Relaxed structures: Pm-3m ZrRu(110) on P-6m2 WC(10-11)

3 cells of ZrRu(110) on 4 of WC(10-11), with [1-11] along [1-210]; the film is strained by +3.1% and −4.9% in the plane and +0.5% along its normal. The learned potential PET-MAD placed the film on the substrate, for up to three pairs of terminations. DFT then relaxed up to 6 Å on each side of the interface, with the rest of the substrate held and the rest of the film rigid, and the same atoms of each slab alone.

The interface (28 C, 15 Ru, 28 W and 15 Zr atoms), relaxed in r2SCAN+rVV10:
86
Lattice="-5.8098 0 0 0 -7.5774 0 0 0 38.4" pbc="T T F"
C -2.908 -4.632 7.656
C -0.003 -4.632 7.656
C -4.36 -0.844 7.656
C -1.455 -0.844 7.656
W -4.355 -6.181 7.942
W -1.45 -6.181 7.942
W -5.808 -2.392 7.942
W -2.903 -2.392 7.942
C -2.905 -6.72 9.498
C -0.001 -6.72 9.498
C -4.358 -2.931 9.498
C -1.453 -2.931 9.498
W -2.906 -4.554 9.791
W -0.001 -4.554 9.791
W -4.358 -0.765 9.791
W -1.453 -0.765 9.791
C -4.359 -5.065 11.394
C -1.454 -5.065 11.394
C -2.906 -1.276 11.394
C -0.001 -1.276 11.394
W -2.905 -6.676 11.698
W 0 -6.676 11.698
W -4.357 -2.887 11.698
W -1.452 -2.887 11.698
C -4.357 -7.184 13.277
C -1.453 -7.184 13.277
C -2.905 -3.395 13.277
C 0 -3.395 13.277
W -4.357 -5.011 13.59
W -1.453 -5.011 13.59
W -2.905 -1.223 13.59
W 0 -1.223 13.59
C -5.808 -5.516 15.161
C -2.905 -5.515 15.163
C -4.359 -1.732 15.164
C -1.452 -1.729 15.169
W -4.354 -7.134 15.462
W -1.454 -7.131 15.465
W -2.905 -3.342 15.469
W 0 -3.345 15.47
C -4.357 -3.838 17.047
C -1.459 -3.843 17.047
C -5.803 -0.073 17.002
C -2.903 -0.057 17.04
W -5.806 -5.46 17.353
W -2.91 -5.465 17.361
W -4.357 -1.68 17.363
W -1.455 -1.686 17.373
C -0.027 -2.157 18.932
C -1.452 -5.991 18.954
C -4.34 -5.941 18.955
C -2.895 -2.215 19.098
W -0.005 -0.001 19.112
W -1.398 -3.854 19.207
W -4.364 -3.781 19.203
W -2.863 -0.003 19.187
Zr -4.618 -6.167 21.291
Ru -1.625 -6.23 21.282
Zr -0.803 -1.337 21.327
Ru -3.747 -1.195 21.388
Ru -5.7 -3.77 21.595
Zr -2.771 -3.704 21.612
Ru -5.649 -7.547 23.698
Zr -2.738 -7.534 23.675
Ru -3.707 -5.031 23.789
Zr -0.784 -5.047 23.754
Zr -4.694 -2.47 23.79
Ru -1.771 -2.477 23.806
Zr -4.672 -6.282 26.056
Ru -1.767 -6.282 26.056
Ru -5.64 -3.756 26.056
Zr -2.735 -3.756 26.056
Ru -3.704 -1.23 26.056
Zr -0.799 -1.23 26.056
Ru -5.639 -7.546 28.389
Zr -2.732 -7.542 28.406
Ru -3.703 -5.02 28.389
Zr -0.796 -5.016 28.406
Zr -4.669 -2.49 28.406
Ru -1.766 -2.494 28.389
Ru -1.76 -6.28 30.487
Ru -5.633 -3.755 30.487
Ru -3.697 -1.229 30.487
Zr -4.669 -6.273 30.742
Zr -2.732 -3.747 30.742
Zr -0.795 -1.221 30.742

The strained slab of Pm-3m ZrRu(110) alone (15 Ru and 15 Zr atoms), relaxed in r2SCAN+rVV10:
30
Lattice="-5.8098 0 0 0 -7.5774 0 0 0 22.4" pbc="T T F"
Zr -4.651 -6.373 6.528
Zr -2.715 -3.847 6.527
Zr -0.778 -1.321 6.528
Ru -1.754 -6.369 6.769
Ru -5.628 -3.843 6.769
Ru -3.692 -1.317 6.77
Ru -3.687 -5.111 8.887
Zr -0.782 -5.11 8.871
Zr -4.654 -2.585 8.872
Ru -1.75 -2.585 8.887
Ru -5.623 -0.059 8.887
Zr -2.718 -0.059 8.872
Zr -4.654 -6.374 11.199
Ru -1.75 -6.374 11.199
Ru -5.623 -3.848 11.199
Zr -2.718 -3.848 11.199
Ru -3.686 -1.323 11.199
Zr -0.781 -1.323 11.199
Ru -3.686 -5.113 13.532
Zr -0.778 -5.109 13.549
Zr -4.652 -2.583 13.549
Ru -1.749 -2.587 13.532
Ru -5.622 -0.061 13.532
Zr -2.715 -0.057 13.549
Ru -1.743 -6.373 15.63
Ru -5.616 -3.847 15.63
Ru -3.679 -1.321 15.63
Zr -4.651 -6.365 15.885
Zr -2.715 -3.84 15.885
Zr -0.778 -1.314 15.885
